Relaxed structures: P-3m1 MgCl2(0001) on P-4m2 HgCdTe2(112) [zincblende (110)]

11 cells of MgCl2(0001) on 2 of HgCdTe2(112), with [5-4-10] along [11-1]; the film is strained by +1.5% and −4.6% in the plane and +2.0% along its normal. The learned potential PET-MAD placed the film on the substrate, for up to three pairs of terminations. DFT then relaxed up to 6 Å on each side of the interface, with the rest of the substrate held and the rest of the film rigid, and the same atoms of each slab alone.

The interface (20 Cd, 88 Cl, 20 Hg, 44 Mg and 40 Te atoms), relaxed in r2SCAN+rVV10:
212
Lattice="0 9.2441 0 -13.0359 0 0 0 0 60.48" pbc="T T F"
Te -8.312 2.278 7.72
Te -1.794 2.278 7.72
Te -8.264 6.883 7.675
Te -1.746 6.883 7.675
Cd -6.957 4.57 8.52
Cd -0.439 4.57 8.52
Hg -6.967 9.223 8.494
Hg -0.449 9.223 8.494
Hg -9.629 6.884 10.115
Hg -3.111 6.884 10.115
Cd -9.721 2.249 10.159
Cd -3.203 2.249 10.159
Te -11.333 4.575 10.272
Te -4.815 4.575 10.272
Te -11.357 9.176 10.27
Te -4.839 9.176 10.27
Te -8.147 2.227 12.537
Te -1.629 2.227 12.537
Hg -6.518 4.543 12.542
Hg 0 4.543 12.542
Te -8.147 6.859 12.547
Te -1.629 6.859 12.547
Cd -6.518 9.165 12.542
Cd 0 9.165 12.542
Te -11.406 9.173 14.848
Te -4.888 9.173 14.848
Hg -9.777 2.245 14.853
Hg -3.259 2.245 14.853
Te -11.406 4.561 14.858
Te -4.888 4.561 14.858
Cd -9.777 6.867 14.853
Cd -3.259 6.867 14.853
Te -8.147 2.263 17.169
Te -1.629 2.263 17.169
Cd -6.518 4.569 17.164
Cd 0 4.569 17.164
Te -8.147 6.875 17.159
Te -1.629 6.875 17.159
Hg -6.518 9.191 17.164
Hg 0 9.191 17.164
Cd -9.777 2.272 19.475
Cd -3.259 2.272 19.475
Te -11.406 4.578 19.47
Te -4.888 4.578 19.47
Hg -9.777 6.894 19.475
Hg -3.259 6.894 19.475
Te -11.406 9.21 19.48
Te -4.888 9.21 19.48
Te -8.147 2.28 21.781
Te -1.629 2.28 21.781
Hg -6.518 4.596 21.786
Hg 0 4.596 21.786
Te -8.147 6.912 21.791
Te -1.629 6.912 21.791
Cd -6.518 9.218 21.786
Cd 0 9.218 21.786
Hg -9.777 2.298 24.097
Hg -3.259 2.298 24.097
Te -11.406 4.614 24.102
Te -4.888 4.614 24.102
Cd -9.777 6.92 24.097
Cd -3.259 6.92 24.097
Te -11.406 9.226 24.092
Te -4.888 9.226 24.092
Te -1.55 6.915 26.341
Te -8.06 2.273 26.355
Te -1.574 2.262 26.366
Te -8.109 6.923 26.378
Cd -12.989 4.575 26.463
Cd -6.462 4.619 26.48
Hg -12.898 9.217 26.511
Hg -6.379 9.202 26.525
Cd -10.192 2.229 28.1
Cd -3.702 2.31 28.131
Hg -10.259 6.845 28.148
Hg -3.676 6.927 28.108
Te -11.555 4.51 28.867
Te -5.007 4.629 28.882
Te -11.533 9.192 28.93
Te -4.983 9.229 28.938
Cl -6.969 0.329 32.34
Cl -3.397 1.18 32.305
Cl -12.865 2.015 32.311
Cl -9.328 2.844 32.326
Cl -5.786 3.668 32.35
Cl -2.207 4.535 32.297
Cl -8.149 6.205 32.328
Cl -4.587 7.046 32.301
Cl -1.021 7.891 32.301
Cl -11.678 5.398 32.386
Cl -10.482 8.724 32.378
Mg -12.487 0.035 33.71
Mg -5.377 1.707 33.727
Mg -1.815 2.56 33.694
Mg -11.303 3.395 33.726
Mg -7.75 4.232 33.727
Mg -4.19 5.07 33.694
Mg -0.638 5.924 33.721
Mg -6.562 7.59 33.706
Mg -3.004 8.435 33.682
Mg -8.925 0.877 33.752
Mg -10.105 6.758 33.777
Cl -1.435 0.579 35.087
Cl -10.916 1.424 35.122
Cl -7.353 2.259 35.132
Cl -3.788 3.101 35.098
Cl -0.255 3.938 35.108
Cl -9.715 4.767 35.137
Cl -6.16 5.621 35.104
Cl -2.62 6.464 35.091
Cl -12.109 7.316 35.133
Cl -8.518 8.138 35.141
Cl -4.971 8.974 35.097
Cl -6.979 0.21 38.214
Cl -3.423 1.051 38.214
Cl -12.904 1.891 38.214
Cl -9.349 2.731 38.214
Cl -5.794 3.572 38.214
Cl -2.238 4.412 38.214
Cl -11.719 5.252 38.214
Cl -8.164 6.093 38.214
Cl -4.608 6.933 38.214
Cl -1.053 7.774 38.214
Cl -10.534 8.614 38.214
Mg -8.956 0.758 39.606
Mg -5.401 1.599 39.606
Mg -1.846 2.439 39.606
Mg -11.326 3.279 39.606
Mg -7.771 4.12 39.606
Mg -4.216 4.96 39.606
Mg -0.661 5.801 39.606
Mg -10.141 6.641 39.606
Mg -6.586 7.481 39.606
Mg -3.031 8.322 39.606
Mg -12.511 9.162 39.606
Cl -1.454 0.465 40.997
Cl -10.934 1.306 40.997
Cl -7.379 2.146 40.997
Cl -3.824 2.986 40.997
Cl -0.269 3.827 40.997
Cl -9.749 4.667 40.997
Cl -6.194 5.508 40.997
Cl -2.639 6.348 40.997
Cl -12.12 7.188 40.997
Cl -8.564 8.029 40.997
Cl -5.009 8.869 40.997
Cl -6.979 0.21 44.173
Cl -3.423 1.051 44.173
Cl -12.904 1.891 44.173
Cl -9.349 2.731 44.173
Cl -5.794 3.572 44.173
Cl -2.238 4.412 44.173
Cl -11.719 5.252 44.173
Cl -8.164 6.093 44.173
Cl -4.608 6.933 44.173
Cl -1.053 7.774 44.173
Cl -10.534 8.614 44.173
Mg -8.956 0.758 45.565
Mg -5.401 1.599 45.565
Mg -1.846 2.439 45.565
Mg -11.326 3.279 45.565
Mg -7.771 4.12 45.565
Mg -4.216 4.96 45.565
Mg -0.661 5.801 45.565
Mg -10.141 6.641 45.565
Mg -6.586 7.481 45.565
Mg -3.031 8.322 45.565
Mg -12.511 9.162 45.565
Cl -1.454 0.465 46.956
Cl -10.934 1.306 46.956
Cl -7.379 2.146 46.956
Cl -3.824 2.986 46.956
Cl -0.269 3.827 46.956
Cl -9.749 4.667 46.956
Cl -6.194 5.508 46.956
Cl -2.639 6.348 46.956
Cl -12.12 7.188 46.956
Cl -8.564 8.029 46.956
Cl -5.009 8.869 46.956
Cl -7.006 0.104 50.054
Cl -3.451 0.945 50.054
Cl -12.932 1.785 50.054
Cl -9.377 2.625 50.054
Cl -5.821 3.466 50.054
Cl -2.266 4.306 50.054
Cl -11.747 5.146 50.054
Cl -8.191 5.987 50.054
Cl -4.636 6.827 50.054
Cl -1.081 7.668 50.054
Cl -10.562 8.508 50.054
Mg -8.986 0.65 51.442
Mg -5.431 1.49 51.442
Mg -1.875 2.331 51.442
Mg -11.356 3.171 51.442
Mg -7.801 4.012 51.442
Mg -4.246 4.852 51.442
Mg -0.69 5.692 51.442
Mg -10.171 6.533 51.442
Mg -6.616 7.373 51.442
Mg -3.06 8.213 51.442
Mg -12.541 9.054 51.442
Cl -1.482 0.353 52.841
Cl -10.962 1.194 52.841
Cl -7.407 2.034 52.841
Cl -3.852 2.874 52.841
Cl -0.296 3.715 52.841
Cl -9.777 4.555 52.841
Cl -6.222 5.396 52.841
Cl -2.667 6.236 52.841
Cl -12.147 7.076 52.841
Cl -8.592 7.917 52.841
Cl -5.037 8.757 52.841

The strained slab of P-3m1 MgCl2(0001) alone (88 Cl and 44 Mg atoms), relaxed in r2SCAN+rVV10:
132
Lattice="0 9.2441 0 -13.0359 0 0 0 0 33.6" pbc="T T F"
Cl -3.397 1.166 6.548
Cl -12.876 2.006 6.549
Cl -9.323 2.847 6.548
Cl -5.768 3.687 6.548
Cl -2.211 4.526 6.549
Cl -11.693 5.367 6.548
Cl -8.138 6.21 6.549
Cl -4.583 7.05 6.55
Cl -10.507 8.73 6.549
Cl -6.952 0.325 6.551
Cl -1.027 7.891 6.55
Mg -12.485 0.032 7.947
Mg -8.93 0.873 7.947
Mg -5.374 1.713 7.945
Mg -1.819 2.553 7.946
Mg -11.301 3.394 7.946
Mg -7.746 4.234 7.945
Mg -4.189 5.074 7.946
Mg -0.635 5.915 7.945
Mg -10.116 6.754 7.946
Mg -6.56 7.594 7.947
Mg -3.005 8.436 7.946
Cl -1.426 0.574 9.333
Cl -10.907 1.415 9.333
Cl -7.351 2.255 9.332
Cl -3.796 3.095 9.333
Cl -0.243 3.938 9.332
Cl -9.723 4.777 9.331
Cl -6.166 5.615 9.335
Cl -2.611 6.458 9.334
Cl -12.092 7.297 9.334
Cl -8.537 8.137 9.33
Cl -4.982 8.978 9.333
Cl -6.969 0.208 12.425
Cl -3.413 1.048 12.425
Cl -12.894 1.889 12.425
Cl -9.339 2.729 12.425
Cl -5.784 3.57 12.425
Cl -2.228 4.41 12.425
Cl -11.709 5.25 12.425
Cl -8.154 6.091 12.425
Cl -4.598 6.931 12.425
Cl -1.043 7.771 12.425
Cl -10.524 8.612 12.425
Mg -8.946 0.756 13.817
Mg -5.391 1.597 13.817
Mg -1.836 2.437 13.817
Mg -11.316 3.277 13.817
Mg -7.761 4.118 13.817
Mg -4.206 4.958 13.817
Mg -0.651 5.798 13.817
Mg -10.131 6.639 13.817
Mg -6.576 7.479 13.817
Mg -3.021 8.32 13.817
Mg -12.502 9.16 13.817
Cl -1.444 0.463 15.208
Cl -10.925 1.304 15.208
Cl -7.369 2.144 15.208
Cl -3.814 2.984 15.208
Cl -0.259 3.825 15.208
Cl -9.739 4.665 15.208
Cl -6.184 5.505 15.208
Cl -2.629 6.346 15.208
Cl -12.11 7.186 15.208
Cl -8.554 8.027 15.208
Cl -4.999 8.867 15.208
Cl -6.969 0.208 18.384
Cl -3.413 1.048 18.384
Cl -12.894 1.889 18.384
Cl -9.339 2.729 18.384
Cl -5.784 3.57 18.384
Cl -2.228 4.41 18.384
Cl -11.709 5.25 18.384
Cl -8.154 6.091 18.384
Cl -4.598 6.931 18.384
Cl -1.043 7.771 18.384
Cl -10.524 8.612 18.384
Mg -8.946 0.756 19.776
Mg -5.391 1.597 19.776
Mg -1.836 2.437 19.776
Mg -11.316 3.277 19.776
Mg -7.761 4.118 19.776
Mg -4.206 4.958 19.776
Mg -0.651 5.798 19.776
Mg -10.131 6.639 19.776
Mg -6.576 7.479 19.776
Mg -3.021 8.32 19.776
Mg -12.502 9.16 19.776
Cl -1.444 0.463 21.167
Cl -10.925 1.304 21.167
Cl -7.369 2.144 21.167
Cl -3.814 2.984 21.167
Cl -0.259 3.825 21.167
Cl -9.739 4.665 21.167
Cl -6.184 5.505 21.167
Cl -2.629 6.346 21.167
Cl -12.11 7.186 21.167
Cl -8.554 8.027 21.167
Cl -4.999 8.867 21.167
Cl -6.996 0.102 24.265
Cl -3.441 0.942 24.265
Cl -12.922 1.783 24.265
Cl -9.366 2.623 24.265
Cl -5.811 3.464 24.265
Cl -2.256 4.304 24.265
Cl -11.737 5.144 24.265
Cl -8.181 5.985 24.265
Cl -4.626 6.825 24.265
Cl -1.071 7.665 24.265
Cl -10.552 8.506 24.265
Mg -8.976 0.648 25.653
Mg -5.421 1.488 25.653
Mg -1.865 2.329 25.653
Mg -11.346 3.169 25.653
Mg -7.791 4.01 25.653
Mg -4.236 4.85 25.653
Mg -0.68 5.69 25.653
Mg -10.161 6.531 25.653
Mg -6.606 7.371 25.653
Mg -3.05 8.211 25.653
Mg -12.531 9.052 25.653
Cl -1.472 0.351 27.052
Cl -10.952 1.192 27.052
Cl -7.397 2.032 27.052
Cl -3.842 2.872 27.052
Cl -0.286 3.713 27.052
Cl -9.767 4.553 27.052
Cl -6.212 5.394 27.052
Cl -2.657 6.234 27.052
Cl -12.137 7.074 27.052
Cl -8.582 7.915 27.052
Cl -5.027 8.755 27.052
